Relaxed surfaces of LaTiO3 (Pnma)

Miller indices refer to the conventional cell with roughly a = 5.6 Å, b = 7.9 Å, c = 5.6 Å. A slab's termination, or an adsorbate's site, needn't be the most stable one. Unless it was free, the lattice is the bulk crystal's, which may come from another functional.

A (001) slab with OH added as an adsorbate (1 H, 8 La, 25 O and 8 Ti atoms, net moment 1 μB), relaxed in r2SCAN+U with the first 12 atoms held:
42
Lattice="5.6365 0 0 0 7.9626 0 0 0 26.4239" pbc="T T F"
O 3.795 0.075 6.836
O 3.795 3.908 6.838
O 0.15 5.974 7.354
La 2.697 5.971 7.534
La 2.602 1.99 7.69
Ti 5.433 4.047 7.741
Ti 5.432 7.892 7.738
O 0.084 1.996 7.969
O 1.699 4.281 8.946
O 1.699 7.67 8.942
O 4.637 4.244 9.49
O 4.638 7.704 9.49
O 2.958 1.991 9.996
Ti 2.869 0.004 10.549
La 5.455 1.991 10.522
Ti 2.873 3.979 10.55
La 0.319 5.977 10.552
O 2.778 5.973 11.035
O 1.165 0.38 11.746
O 1.189 3.608 11.755
O 4.003 0.345 12.167
O 4.015 3.623 12.164
O 5.618 5.955 12.906
La 2.602 1.98 13.334
Ti 0.033 0.007 13.389
Ti 0.047 3.962 13.371
La 3.15 5.977 13.41
O 0.074 2.002 13.936
O 1.819 4.208 14.44
O 1.846 7.766 14.362
O 4.536 4.294 15.018
O 4.562 7.617 15.022
O 2.898 1.996 15.827
Ti 2.649 3.976 16.129
Ti 2.563 7.871 16.138
La 5.376 1.975 16.27
O 2.822 5.993 16.379
La 5.435 5.896 16.526
O 1.128 3.865 17.047
O 0.976 0.074 17.081
O 4.078 3.842 17.611
H 3.654 3.771 18.47

A (001) slab with OH added as an adsorbate (1 H, 8 La, 25 O and 8 Ti atoms, net moment 1 μB), relaxed in r2SCAN+U with the first 12 atoms held:
42
Lattice="5.6365 0 0 0 7.9626 0 0 0 26.4239" pbc="T T F"
O 3.795 0.075 6.836
O 3.795 3.908 6.838
O 0.15 5.974 7.354
La 2.697 5.971 7.534
La 2.602 1.99 7.69
Ti 5.433 4.047 7.741
Ti 5.432 7.892 7.738
O 0.084 1.996 7.969
O 1.699 4.281 8.946
O 1.699 7.67 8.942
O 4.637 4.244 9.49
O 4.638 7.704 9.49
O 2.956 2.003 10.003
La 5.462 1.984 10.527
Ti 2.867 0.004 10.552
Ti 2.875 3.987 10.551
La 0.314 5.975 10.552
O 2.78 5.965 11.039
O 1.167 0.36 11.735
O 1.173 3.624 11.747
O 4.005 0.351 12.151
O 4.061 3.64 12.168
O 5.599 5.916 12.916
Ti 0.036 0.025 13.385
La 2.667 1.994 13.378
Ti 0.075 3.989 13.37
La 3.101 6.012 13.454
O 0.079 2.063 13.859
O 1.724 4.211 14.311
O 1.845 7.817 14.346
O 4.507 4.311 14.917
O 4.581 7.632 14.953
O 2.947 1.943 15.82
Ti 2.667 4.014 16.134
Ti 2.558 7.926 16.146
La 5.384 2.021 16.294
O 2.846 6.064 16.324
La 5.42 5.927 16.551
O 1.054 3.914 16.973
O 0.952 0.098 17.077
O 4.107 3.878 17.635
H 3.658 3.814 18.482

A (001) slab with O added as an adsorbate (8 La, 25 O and 8 Ti atoms, net moment 2 μB), relaxed in r2SCAN+U with the first 12 atoms held:
41
Lattice="5.6365 0 0 0 7.9626 0 0 0 26.4239" pbc="T T F"
O 3.795 0.075 6.836
O 3.795 3.908 6.838
O 0.15 5.974 7.354
La 2.697 5.971 7.534
La 2.602 1.99 7.69
Ti 5.433 4.047 7.741
Ti 5.432 7.892 7.738
O 0.084 1.996 7.969
O 1.699 4.281 8.946
O 1.699 7.67 8.942
O 4.637 4.244 9.49
O 4.638 7.704 9.49
O 2.989 2.028 10
La 5.511 1.959 10.558
Ti 2.89 3.976 10.574
La 0.3 5.994 10.557
Ti 2.889 7.954 10.565
O 2.814 5.888 10.944
O 1.186 0.331 11.711
O 1.341 3.586 11.671
O 4.024 0.312 12.11
O 4.08 3.604 12.063
O 0.047 5.897 12.867
La 2.674 1.993 13.406
Ti 0.092 3.953 13.361
Ti 0.037 7.946 13.413
La 3.127 5.935 13.521
O 0.06 2.023 13.816
O 1.857 7.813 14.322
O 1.835 4.153 14.396
O 4.523 4.335 14.915
O 4.557 7.557 14.922
O 2.902 1.966 15.821
Ti 2.473 7.888 16.15
La 5.326 2.068 16.335
Ti 2.681 3.977 16.268
O 2.761 5.998 16.285
La 5.345 5.803 16.621
O 0.901 0.091 17.071
O 1.078 3.856 17.065
O 4.043 3.874 17.448

A (001) slab with O added as an adsorbate (8 La, 25 O and 8 Ti atoms, net moment 2 μB), relaxed in r2SCAN+U with the first 12 atoms held:
41
Lattice="5.6365 0 0 0 7.9626 0 0 0 26.4239" pbc="T T F"
O 3.795 0.075 6.836
O 3.795 3.908 6.838
O 0.15 5.974 7.354
La 2.697 5.971 7.534
La 2.602 1.99 7.69
Ti 5.433 4.047 7.741
Ti 5.432 7.892 7.738
O 0.084 1.996 7.969
O 1.699 4.281 8.946
O 1.699 7.67 8.942
O 4.637 4.244 9.49
O 4.638 7.704 9.49
O 2.955 2.002 10.006
La 5.465 1.982 10.53
Ti 2.876 3.988 10.545
Ti 2.864 0.001 10.555
La 0.31 5.978 10.557
O 2.778 5.963 11.037
O 1.157 0.366 11.741
O 1.197 3.61 11.766
O 4.002 0.343 12.149
O 4.08 3.643 12.152
O 0 5.914 12.92
Ti 0.007 0.018 13.404
La 2.65 1.999 13.35
Ti 0.058 3.986 13.377
La 3.068 5.991 13.463
O 0.036 2.061 13.862
O 1.823 7.842 14.326
O 1.734 4.175 14.364
O 4.498 4.353 14.836
O 4.53 7.599 14.951
O 2.86 2.001 15.807
Ti 2.468 7.903 16.132
Ti 2.653 3.983 16.247
La 5.308 2.054 16.327
O 2.717 6.008 16.258
La 5.341 5.848 16.591
O 1.049 3.883 17.043
O 0.892 0.096 17.066
O 4.028 3.909 17.399

A (001) slab (8 La, 24 O and 8 Ti atoms, net moment 2 μB), relaxed in r2SCAN+U with the first 12 atoms held:
40
Lattice="5.6365 0 0 0 7.9626 0 0 0 26.4239" pbc="T T F"
O 3.795 0.075 6.836
O 3.795 3.908 6.838
O 0.15 5.974 7.354
La 2.697 5.971 7.534
La 2.602 1.99 7.69
Ti 5.433 4.047 7.741
Ti 5.432 7.892 7.738
O 0.084 1.996 7.969
O 1.699 4.281 8.946
O 1.699 7.67 8.942
O 4.637 4.244 9.49
O 4.638 7.704 9.49
O 2.957 2.002 9.999
Ti 2.868 0.006 10.55
La 5.462 1.99 10.529
Ti 2.873 3.985 10.55
La 0.313 5.972 10.551
O 2.78 5.967 11.038
O 1.167 0.352 11.734
O 1.177 3.632 11.751
O 4 0.363 12.149
O 4.052 3.631 12.167
O 5.589 5.919 12.926
Ti 0.043 0.025 13.368
La 2.675 1.998 13.4
Ti 0.069 3.99 13.38
La 3.09 6.002 13.442
O 0.101 2.057 13.841
O 1.702 4.228 14.348
O 1.835 7.791 14.363
O 4.475 4.289 14.904
O 4.556 7.664 14.932
O 2.94 1.948 15.853
La 5.411 2.006 16.245
Ti 2.651 4.022 16.177
Ti 2.591 7.921 16.157
O 2.91 6.054 16.392
La 5.473 5.961 16.464
O 0.991 3.914 17.018
O 0.955 0.09 17.062

A (001) slab with O2H added as an adsorbate (1 H, 8 La, 26 O and 8 Ti atoms, net moment 1 μB), relaxed in r2SCAN+U with the first 12 atoms held:
43
Lattice="5.6365 0 0 0 7.9626 0 0 0 26.4239" pbc="T T F"
O 3.795 0.075 6.836
O 3.795 3.908 6.838
O 0.15 5.974 7.354
La 2.697 5.971 7.534
La 2.602 1.99 7.69
Ti 5.433 4.047 7.741
Ti 5.432 7.892 7.738
O 0.084 1.996 7.969
O 1.699 4.281 8.946
O 1.699 7.67 8.942
O 4.637 4.244 9.49
O 4.638 7.704 9.49
O 2.955 2.004 10.007
La 5.46 1.995 10.541
La 0.32 5.965 10.549
Ti 2.869 7.957 10.549
Ti 2.871 3.99 10.552
O 2.777 5.963 11.045
O 1.15 0.328 11.711
O 1.221 3.618 11.789
O 3.987 0.365 12.133
O 4.058 3.645 12.177
O 5.598 5.904 12.928
Ti 0.013 7.961 13.323
La 2.621 2.023 13.371
Ti 0.01 3.99 13.412
La 3.069 5.958 13.503
O 0.073 2.028 13.742
O 1.802 7.821 14.321
O 1.682 4.169 14.455
O 4.529 4.248 14.893
O 4.52 7.697 14.88
O 2.777 1.954 15.926
La 5.209 1.862 16.099
O 2.923 6.012 16.113
Ti 2.458 7.954 16.109
Ti 2.258 4.162 16.383
La 5.323 5.964 16.683
O 0.847 0.018 16.993
O 0.629 3.558 17.073
O 1.822 5.467 18.02
H 0.607 4.214 18.715
O 0.75 5.156 18.963

A (001) slab with O2H added as an adsorbate (1 H, 8 La, 26 O and 8 Ti atoms, net moment 1 μB), relaxed in r2SCAN+U with the first 12 atoms held:
43
Lattice="5.6365 0 0 0 7.9626 0 0 0 26.4239" pbc="T T F"
O 3.795 0.075 6.836
O 3.795 3.908 6.838
O 0.15 5.974 7.354
La 2.697 5.971 7.534
La 2.602 1.99 7.69
Ti 5.433 4.047 7.741
Ti 5.432 7.892 7.738
O 0.084 1.996 7.969
O 1.699 4.281 8.946
O 1.699 7.67 8.942
O 4.637 4.244 9.49
O 4.638 7.704 9.49
O 2.959 1.995 9.998
La 5.465 1.987 10.533
Ti 2.873 3.982 10.548
La 0.313 5.972 10.55
Ti 2.869 0.004 10.552
O 2.773 5.966 11.038
O 1.172 0.345 11.744
O 1.18 3.627 11.754
O 4.002 0.357 12.149
O 4.06 3.624 12.15
O 5.589 5.915 12.92
Ti 0.038 0.017 13.369
La 2.679 2.006 13.407
Ti 0.068 3.993 13.378
La 3.077 5.995 13.448
O 0.091 2.054 13.822
O 1.718 4.219 14.322
O 1.823 7.804 14.382
O 4.451 4.293 14.86
O 4.558 7.663 14.938
O 2.925 1.942 15.89
La 5.383 1.956 16.235
Ti 2.655 4.012 16.224
Ti 2.558 7.906 16.175
O 2.912 6.055 16.399
La 5.408 5.931 16.527
O 0.901 3.906 16.814
O 0.955 0.071 17.106
O 4.268 3.825 17.676
O 3.016 3.841 18.423
H 2.84 2.9 18.587

A (001) slab with O2H added as an adsorbate (1 H, 8 La, 26 O and 8 Ti atoms, net moment 1 μB), relaxed in r2SCAN+U with the first 12 atoms held:
43
Lattice="5.6365 0 0 0 7.9626 0 0 0 26.4239" pbc="T T F"
O 3.795 0.075 6.836
O 3.795 3.908 6.838
O 0.15 5.974 7.354
La 2.697 5.971 7.534
La 2.602 1.99 7.69
Ti 5.433 4.047 7.741
Ti 5.432 7.892 7.738
O 0.084 1.996 7.969
O 1.699 4.281 8.946
O 1.699 7.67 8.942
O 4.637 4.244 9.49
O 4.638 7.704 9.49
O 2.962 1.986 9.995
Ti 2.871 0.001 10.548
La 5.46 1.99 10.519
Ti 2.872 3.976 10.55
La 0.318 5.974 10.556
O 2.772 5.971 11.034
O 1.165 0.372 11.749
O 1.19 3.601 11.756
O 4.002 0.335 12.164
O 4.017 3.617 12.163
O 5.613 5.947 12.907
La 2.605 1.976 13.334
Ti 0.041 0.004 13.392
Ti 0.043 3.956 13.374
La 3.156 5.986 13.407
O 0.08 1.999 13.939
O 1.805 4.215 14.44
O 1.849 7.77 14.358
O 4.544 4.287 15.044
O 4.567 7.606 15.009
O 2.912 1.995 15.815
Ti 2.652 3.992 16.1
Ti 2.566 7.879 16.135
La 5.382 1.967 16.279
O 2.828 5.999 16.37
La 5.442 5.913 16.557
O 0.971 0.068 17.073
O 1.186 3.852 17.105
O 4.119 3.864 17.535
H 2.715 3.734 18.809
O 3.682 3.752 18.918

A (001) slab with O2H added as an adsorbate (1 H, 8 La, 26 O and 8 Ti atoms, net moment 1 μB), relaxed in r2SCAN+U with the first 12 atoms held:
43
Lattice="5.6365 0 0 0 7.9626 0 0 0 26.4239" pbc="T T F"
O 3.795 0.075 6.836
O 3.795 3.908 6.838
O 0.15 5.974 7.354
La 2.697 5.971 7.534
La 2.602 1.99 7.69
Ti 5.433 4.047 7.741
Ti 5.432 7.892 7.738
O 0.084 1.996 7.969
O 1.699 4.281 8.946
O 1.699 7.67 8.942
O 4.637 4.244 9.49
O 4.638 7.704 9.49
O 2.957 1.992 9.995
Ti 2.869 0.004 10.549
La 5.456 1.991 10.524
Ti 2.873 3.98 10.548
La 0.319 5.976 10.552
O 2.78 5.973 11.036
O 1.168 0.377 11.745
O 1.189 3.608 11.757
O 4.002 0.348 12.168
O 4.016 3.622 12.161
O 5.615 5.959 12.905
La 2.611 1.987 13.342
Ti 0.04 0.011 13.384
Ti 0.043 3.964 13.372
La 3.149 5.979 13.413
O 0.083 1.999 13.913
O 1.799 4.201 14.429
O 1.848 7.783 14.369
O 4.511 4.292 14.98
O 4.558 7.631 15.017
O 2.912 2.013 15.893
Ti 2.613 3.987 16.126
Ti 2.571 7.868 16.142
La 5.379 1.941 16.266
O 2.828 5.975 16.363
La 5.432 5.891 16.537
O 1.05 3.856 17.003
O 0.98 0.054 17.081
O 3.919 4.126 17.73
O 4.268 2.917 18.476
H 3.4 2.659 18.817

A (001) slab (8 La, 24 O and 8 Ti atoms), relaxed in r2SCAN+U with the first 12 atoms held:
40
Lattice="5.6365 0 0 0 7.9626 0 0 0 26.4239" pbc="T T F"
O 3.795 0.075 6.836
O 3.795 3.908 6.838
O 0.15 5.974 7.354
La 2.697 5.971 7.534
La 2.602 1.99 7.69
Ti 5.433 4.047 7.741
Ti 5.432 7.892 7.738
O 0.084 1.996 7.969
O 1.699 4.281 8.946
O 1.699 7.67 8.942
O 4.637 4.244 9.49
O 4.638 7.704 9.49
O 2.958 1.993 9.982
Ti 2.872 0.014 10.548
La 5.457 1.993 10.528
Ti 2.873 3.971 10.549
La 0.319 5.974 10.543
O 2.78 5.975 11.023
O 1.188 0.38 11.764
O 1.19 3.607 11.763
O 4.006 0.38 12.161
O 4.007 3.606 12.16
O 5.597 5.974 12.897
Ti 0.053 0.014 13.376
La 2.64 1.99 13.393
Ti 0.055 3.972 13.373
La 3.137 5.975 13.378
O 0.144 1.995 13.942
O 1.818 4.251 14.433
O 1.819 7.706 14.434
O 4.516 4.282 14.973
O 4.516 7.674 14.98
O 2.903 2.006 15.956
La 5.427 1.992 16.232
Ti 2.617 4.039 16.178
Ti 2.616 7.884 16.188
La 5.516 5.966 16.386
O 2.97 5.975 16.568
O 0.978 0.077 17.083
O 0.975 3.914 17.082

A (001) slab (16 La, 48 O and 16 Ti atoms), relaxed in r2SCAN+U:
80
Lattice="5.6365 7.9626 0 -5.6365 7.9626 0 0 0 26.4239" pbc="T T F"
O -1.84 3.91 6.839
O -1.84 8.03 6.839
O 3.799 8.033 6.84
O -1.839 11.871 6.841
O 0.166 5.97 7.348
O 0.161 13.933 7.348
La -2.947 5.967 7.534
La 2.695 5.969 7.542
Ti -0.201 4.048 7.738
Ti -0.203 7.887 7.736
Ti 5.436 7.888 7.737
La -3.029 9.95 7.688
La 2.609 9.95 7.689
Ti -0.202 12.007 7.739
O 0.089 1.993 7.963
O 0.087 9.955 7.963
O -3.94 7.667 8.947
O 1.697 7.671 8.947
O 1.696 12.237 8.949
O 1.696 4.274 8.95
O -1.002 4.245 9.485
O -1 7.698 9.485
O 4.636 7.699 9.485
O -1.002 12.209 9.485
O -2.67 9.952 9.977
O 2.968 9.953 9.977
La -0.172 1.989 10.521
Ti -2.762 3.968 10.549
La 0.315 5.971 10.548
Ti -2.763 7.974 10.548
Ti 2.873 7.976 10.548
La -0.172 9.951 10.521
Ti -2.764 11.929 10.548
La 0.317 13.933 10.548
O -2.864 5.972 11.026
O 2.771 5.972 11.024
O 1.187 3.602 11.765
O -4.448 8.341 11.765
O 1.188 8.34 11.764
O 1.189 11.564 11.765
O -1.629 3.606 12.158
O -1.631 8.34 12.156
O 4.007 8.34 12.156
O -1.631 11.566 12.156
O -0.047 5.972 12.897
O -0.046 13.935 12.897
Ti 0.055 3.969 13.375
La -2.503 5.971 13.376
La 3.134 5.973 13.373
Ti -5.582 7.977 13.373
Ti 0.055 7.975 13.374
La -2.992 9.955 13.397
La 2.647 9.954 13.4
Ti 0.054 11.929 13.373
O 0.146 1.991 13.946
O 0.148 9.951 13.944
O 1.821 4.241 14.433
O -3.821 7.697 14.436
O 1.818 7.698 14.435
O 1.818 12.202 14.434
O -1.12 4.277 14.978
O -1.122 7.667 14.974
O 4.514 7.67 14.971
O -1.12 12.237 14.974
O -2.73 9.949 15.96
O 2.905 9.95 15.958
La -0.214 1.996 16.235
Ti 2.616 4.06 16.185
Ti -3.021 7.907 16.181
Ti 2.616 7.896 16.182
La -0.208 9.956 16.232
Ti 2.614 12.019 16.185
La -0.139 5.978 16.398
La -0.123 13.94 16.383
O -2.664 5.971 16.568
O 2.99 5.971 16.575
O 0.98 3.916 17.082
O -4.658 8.036 17.082
O 0.977 8.032 17.08
O 0.978 11.872 17.082

A (001) slab with CO added as an adsorbate (1 C, 16 La, 49 O and 16 Ti atoms), relaxed in r2SCAN+U with the first 24 atoms held:
82
Lattice="5.6365 7.9626 0 -5.6365 7.9626 0 0 0 26.4239" pbc="T T F"
O -1.84 3.91 6.839
O -1.84 8.03 6.839
O 3.799 8.033 6.84
O -1.839 11.871 6.841
O 0.166 5.97 7.348
O 0.161 13.933 7.348
La -2.947 5.967 7.534
La 2.695 5.969 7.542
Ti -0.201 4.048 7.738
Ti -0.203 7.887 7.736
Ti 5.436 7.888 7.737
La -3.029 9.95 7.688
La 2.609 9.95 7.689
Ti -0.202 12.007 7.739
O 0.089 1.993 7.963
O 0.087 9.955 7.963
O -3.94 7.667 8.947
O 1.697 7.671 8.947
O 1.696 12.237 8.949
O 1.696 4.274 8.95
O -1.002 4.245 9.485
O -1 7.698 9.485
O 4.636 7.699 9.485
O -1.002 12.209 9.485
O 2.957 9.947 9.991
O -2.667 9.952 9.984
La -0.193 1.988 10.526
Ti -2.761 7.963 10.529
Ti 2.864 7.964 10.545
La -0.144 9.954 10.54
Ti -2.761 11.938 10.53
Ti -2.772 3.977 10.555
La 0.296 5.98 10.575
La 0.301 13.925 10.564
O -2.875 5.975 11.033
O 2.764 5.971 11.019
O 1.193 3.627 11.782
O -4.461 8.294 11.765
O 1.2 8.289 11.76
O 1.174 11.636 11.751
O -1.637 3.599 12.143
O -1.625 8.344 12.125
O -1.622 11.581 12.133
O 4.037 8.298 12.155
O -0.103 5.974 12.94
O -0.098 13.976 12.951
La -3.012 9.956 13.279
Ti 0.008 3.965 13.37
La 3.07 5.95 13.386
La -2.556 6.012 13.41
Ti -5.592 7.954 13.38
Ti 0.042 8.006 13.385
Ti 0.05 11.897 13.386
La 2.722 9.944 13.474
O 0.055 1.911 13.77
O 0.293 9.955 13.878
O -4.016 7.612 14.424
O 1.709 4.376 14.524
O 1.753 7.63 14.492
O 1.78 12.258 14.486
O -1.131 4.185 14.94
O 4.469 7.685 14.858
O -1.203 7.819 14.933
O -1.179 12.076 14.95
O -3.283 10.003 15.557
O 2.909 9.897 15.939
La -0.084 1.951 16.207
Ti 2.647 3.968 16.16
Ti -2.885 4.127 16.22
La 0.007 6.03 16.233
Ti 2.736 7.8 16.19
La 0.113 13.923 16.205
Ti -2.885 8.111 16.311
La 0.116 9.936 16.3
O 3.144 5.892 16.492
O -2.482 5.981 16.519
O 1.045 3.979 17.035
O -4.733 7.952 16.993
O 1.127 7.927 17.131
O 1.141 11.938 17.132
C -2.151 9.443 17.512
O -1.952 10.713 17.582

A (001) slab with CO added as an adsorbate (1 C, 16 La, 49 O and 16 Ti atoms, net moment 2 μB), relaxed in r2SCAN+U with the first 24 atoms held:
82
Lattice="5.6365 7.9626 0 -5.6365 7.9626 0 0 0 26.4239" pbc="T T F"
O -1.84 3.91 6.839
O -1.84 8.03 6.839
O 3.799 8.033 6.84
O -1.839 11.871 6.841
O 0.166 5.97 7.348
O 0.161 13.933 7.348
La -2.947 5.967 7.534
La 2.695 5.969 7.542
Ti -0.201 4.048 7.738
Ti -0.203 7.887 7.736
Ti 5.436 7.888 7.737
La -3.029 9.95 7.688
La 2.609 9.95 7.689
Ti -0.202 12.007 7.739
O 0.089 1.993 7.963
O 0.087 9.955 7.963
O -3.94 7.667 8.947
O 1.697 7.671 8.947
O 1.696 12.237 8.949
O 1.696 4.274 8.95
O -1.002 4.245 9.485
O -1 7.698 9.485
O 4.636 7.699 9.485
O -1.002 12.209 9.485
O -2.665 9.943 9.983
O 2.96 9.956 9.977
La -0.178 1.996 10.513
Ti 2.867 7.98 10.54
La -0.161 9.948 10.528
Ti -2.764 11.928 10.539
Ti -2.767 3.975 10.553
La 0.301 5.975 10.556
Ti -2.762 7.958 10.55
La 0.322 13.931 10.561
O 2.774 5.973 11.011
O -2.874 5.968 11.052
O -4.462 8.33 11.75
O 1.188 3.601 11.765
O 1.179 8.322 11.765
O 1.202 11.588 11.763
O -1.621 11.57 12.14
O -1.626 3.583 12.153
O -1.627 8.333 12.154
O 3.996 8.322 12.161
O -0.078 5.95 12.884
O -0.032 13.918 12.968
La 3.143 6.024 13.33
La -2.976 9.925 13.344
Ti 0.023 3.966 13.363
Ti 0.045 7.942 13.39
Ti -5.584 8.006 13.367
La 2.64 9.964 13.424
Ti 0.05 11.903 13.377
La -2.531 5.925 13.464
O 0.167 2.002 13.938
O 0.143 9.95 13.906
O 1.796 4.27 14.4
O 1.85 7.737 14.406
O -3.813 7.759 14.413
O 1.73 12.224 14.535
O -1.151 4.247 14.951
O -1.102 7.627 14.995
O 4.526 7.723 14.979
O -1.191 12.167 14.973
O -2.624 10.036 15.923
O 2.907 9.964 15.944
Ti 2.651 4.031 15.984
La -0.211 1.953 16.238
Ti 2.652 7.763 16.179
Ti -2.993 7.912 16.179
La -0.102 9.873 16.229
La 0.112 13.883 16.168
Ti 2.676 11.878 16.339
O -2.846 6.021 16.436
O 3.078 5.891 16.492
La -0.227 5.866 16.568
O 1.107 3.868 16.945
O 0.845 11.857 17.026
O 1.038 7.949 17.08
O -4.621 8.104 17.055
C -1.607 4.274 18.042
O 3.108 11.533 18.399

A (001) slab with CO added as an adsorbate (1 C, 16 La, 49 O and 16 Ti atoms, net moment 2 μB), relaxed in r2SCAN+U with the first 24 atoms held:
82
Lattice="5.6365 7.9626 0 -5.6365 7.9626 0 0 0 26.4239" pbc="T T F"
O -1.84 3.91 6.839
O -1.84 8.03 6.839
O 3.799 8.033 6.84
O -1.839 11.871 6.841
O 0.166 5.97 7.348
O 0.161 13.933 7.348
La -2.947 5.967 7.534
La 2.695 5.969 7.542
Ti -0.201 4.048 7.738
Ti -0.203 7.887 7.736
Ti 5.436 7.888 7.737
La -3.029 9.95 7.688
La 2.609 9.95 7.689
Ti -0.202 12.007 7.739
O 0.089 1.993 7.963
O 0.087 9.955 7.963
O -3.94 7.667 8.947
O 1.697 7.671 8.947
O 1.696 12.237 8.949
O 1.696 4.274 8.95
O -1.002 4.245 9.485
O -1 7.698 9.485
O 4.636 7.699 9.485
O -1.002 12.209 9.485
O -2.68 9.955 9.983
O 2.972 9.956 9.994
La -0.156 1.979 10.532
Ti -2.764 3.975 10.535
Ti -2.77 7.972 10.536
La -0.175 9.957 10.518
La 0.318 5.971 10.554
Ti 2.871 7.962 10.554
Ti -2.764 11.941 10.555
La 0.297 13.937 10.568
O -2.858 5.966 11.012
O 2.762 5.97 11.053
O 1.166 8.333 11.744
O 1.183 3.632 11.769
O -4.453 8.312 11.756
O 1.196 11.566 11.775
O 4.009 8.34 12.145
O -1.628 11.548 12.141
O -1.573 3.636 12.15
O -1.635 8.304 12.153
O -0.031 5.922 12.937
O -0.091 13.916 12.893
La -2.507 6.023 13.35
La 2.662 9.956 13.341
Ti 0.08 3.972 13.381
Ti -5.6 7.951 13.39
Ti 0.052 8.009 13.381
La -2.954 9.932 13.417
Ti 0.005 11.922 13.38
La 3.102 5.961 13.48
O 0.145 2.045 13.817
O 0.106 9.964 13.949
O 1.63 4.265 14.429
O -3.804 7.717 14.395
O 1.855 7.842 14.359
O 1.807 12.21 14.391
O -1.145 4.277 14.867
O -1.113 7.662 14.948
O -1.225 12.196 14.941
O 4.548 7.667 14.977
O -2.828 9.87 15.859
O 3.094 10.082 15.925
Ti 2.618 11.987 16.002
Ti 2.627 7.974 16.147
La 0.001 1.919 16.221
Ti -3.005 7.746 16.169
La 0.119 5.915 16.267
O 2.724 6.082 16.321
La -0.343 9.924 16.297
Ti 2.763 3.951 16.353
O -2.546 5.857 16.496
La -0.309 13.833 16.656
O 1.088 11.819 16.916
O 0.866 3.88 17.044
O 0.997 8.146 17.028
O -4.598 7.928 17.095
C -1.746 12.07 17.939
O -1.107 12.679 18.79

A (001) slab (16 La, 48 O and 16 Ti atoms, net moment 2 μB), relaxed in r2SCAN+U with the first 24 atoms held:
80
Lattice="5.6365 7.9626 0 -5.6365 7.9626 0 0 0 26.4239" pbc="T T F"
O -1.84 3.91 6.839
O -1.84 8.03 6.839
O 3.799 8.033 6.84
O -1.839 11.871 6.841
O 0.166 5.97 7.348
O 0.161 13.933 7.348
La -2.947 5.967 7.534
La 2.695 5.969 7.542
Ti -0.201 4.048 7.738
Ti -0.203 7.887 7.736
Ti 5.436 7.888 7.737
La -3.029 9.95 7.688
La 2.609 9.95 7.689
Ti -0.202 12.007 7.739
O 0.089 1.993 7.963
O 0.087 9.955 7.963
O -3.94 7.667 8.947
O 1.697 7.671 8.947
O 1.696 12.237 8.949
O 1.696 4.274 8.95
O -1.002 4.245 9.485
O -1 7.698 9.485
O 4.636 7.699 9.485
O -1.002 12.209 9.485
O -2.676 9.954 9.983
O 2.972 9.956 9.989
La -0.165 1.984 10.524
Ti -2.766 3.972 10.539
La 0.311 5.971 10.547
Ti -2.766 7.97 10.542
La -0.171 9.96 10.523
Ti 2.87 7.969 10.557
Ti -2.767 11.936 10.557
La 0.313 13.93 10.555
O -2.856 5.963 11.021
O 2.761 5.971 11.048
O 1.212 11.565 11.747
O 1.174 3.619 11.758
O -4.46 8.313 11.756
O 1.166 8.336 11.754
O -1.638 8.32 12.148
O -1.57 3.617 12.16
O 3.999 8.332 12.155
O -1.642 11.566 12.161
O -0.037 5.914 12.919
O -0.052 13.893 12.915
Ti 0.068 3.982 13.374
La -2.538 5.982 13.387
La 3.099 5.976 13.439
Ti -5.6 7.963 13.374
Ti 0.035 7.99 13.375
La -2.967 9.927 13.415
La 2.635 9.985 13.373
Ti 0.024 11.929 13.38
O 0.126 2.043 13.852
O 0.064 9.996 13.919
O 1.679 4.244 14.375
O -3.825 7.717 14.401
O 1.824 7.802 14.383
O 1.825 12.194 14.395
O -1.113 4.294 14.887
O -1.118 7.627 14.928
O 4.529 7.668 14.962
O -1.242 12.23 15.023
O -2.78 9.854 15.891
O 2.95 10.007 15.931
La -0.178 1.954 16.215
Ti 2.633 3.988 16.214
Ti -3.05 7.838 16.172
Ti 2.574 7.948 16.167
Ti 2.611 12.011 16.153
La -0.285 9.99 16.281
La -0.051 5.956 16.355
O 2.795 6.074 16.432
O -2.62 5.951 16.538
La -0.272 13.893 16.525
O 0.971 11.891 17.044
O 0.943 3.874 17.055
O -4.692 7.98 17.08
O 0.941 8.101 17.057

A (001) slab with H2O added as an adsorbate (2 H, 16 La, 49 O and 16 Ti atoms), relaxed in r2SCAN+U with the first 24 atoms held:
83
Lattice="5.6365 7.9626 0 -5.6365 7.9626 0 0 0 26.4239" pbc="T T F"
O -1.84 3.91 6.839
O -1.84 8.03 6.839
O 3.799 8.033 6.84
O -1.839 11.871 6.841
O 0.166 5.97 7.348
O 0.161 13.933 7.348
La -2.947 5.967 7.534
La 2.695 5.969 7.542
Ti -0.201 4.048 7.738
Ti -0.203 7.887 7.736
Ti 5.436 7.888 7.737
La -3.029 9.95 7.688
La 2.609 9.95 7.689
Ti -0.202 12.007 7.739
O 0.089 1.993 7.963
O 0.087 9.955 7.963
O -3.94 7.667 8.947
O 1.697 7.671 8.947
O 1.696 12.237 8.949
O 1.696 4.274 8.95
O -1.002 4.245 9.485
O -1 7.698 9.485
O 4.636 7.699 9.485
O -1.002 12.209 9.485
O 2.968 9.948 9.977
O -2.669 9.957 9.977
La -0.17 1.991 10.52
Ti -2.764 3.964 10.545
Ti -2.763 7.978 10.544
La -0.17 9.949 10.521
La 0.313 13.934 10.544
La 0.312 5.971 10.562
Ti 2.874 7.971 10.55
Ti -2.762 11.934 10.55
O -2.866 5.971 11.022
O 2.769 5.972 11.029
O 1.191 3.623 11.77
O -4.447 8.345 11.756
O 1.192 8.321 11.772
O 1.188 11.556 11.759
O -1.632 3.592 12.151
O 4.009 8.33 12.159
O -1.63 8.352 12.151
O -1.627 11.576 12.159
O -0.088 5.973 12.932
O -0.016 13.935 12.891
Ti 0.044 3.956 13.369
La -2.543 5.973 13.366
La 3.151 5.972 13.387
Ti -5.57 7.974 13.369
Ti 0.044 7.989 13.373
La 2.654 9.949 13.405
La -2.98 9.958 13.405
Ti 0.065 11.932 13.372
O 0.166 1.989 13.933
O 0.164 9.955 13.943
O -3.801 7.733 14.418
O 1.836 12.173 14.414
O 1.779 4.294 14.478
O 1.778 7.644 14.484
O -1.123 4.208 14.986
O -1.125 7.736 14.986
O 4.52 7.651 14.96
O -1.119 12.26 14.959
O 2.923 9.915 15.948
O -2.709 9.984 15.945
La -0.183 1.98 16.228
Ti 2.641 4.021 16.197
La -0.01 5.973 16.209
Ti -2.992 7.874 16.179
Ti 2.636 7.928 16.201
La -0.187 9.96 16.238
Ti 2.64 12.04 16.178
La -0.155 13.941 16.429
O -2.612 5.972 16.503
O 2.962 5.97 16.596
O 1.038 3.852 17.135
O -4.636 8.028 17.075
O 1.03 8.075 17.138
O 0.995 11.885 17.069
H 0.831 5.142 18.72
O 0.253 5.923 18.8
H 0.822 6.71 18.791
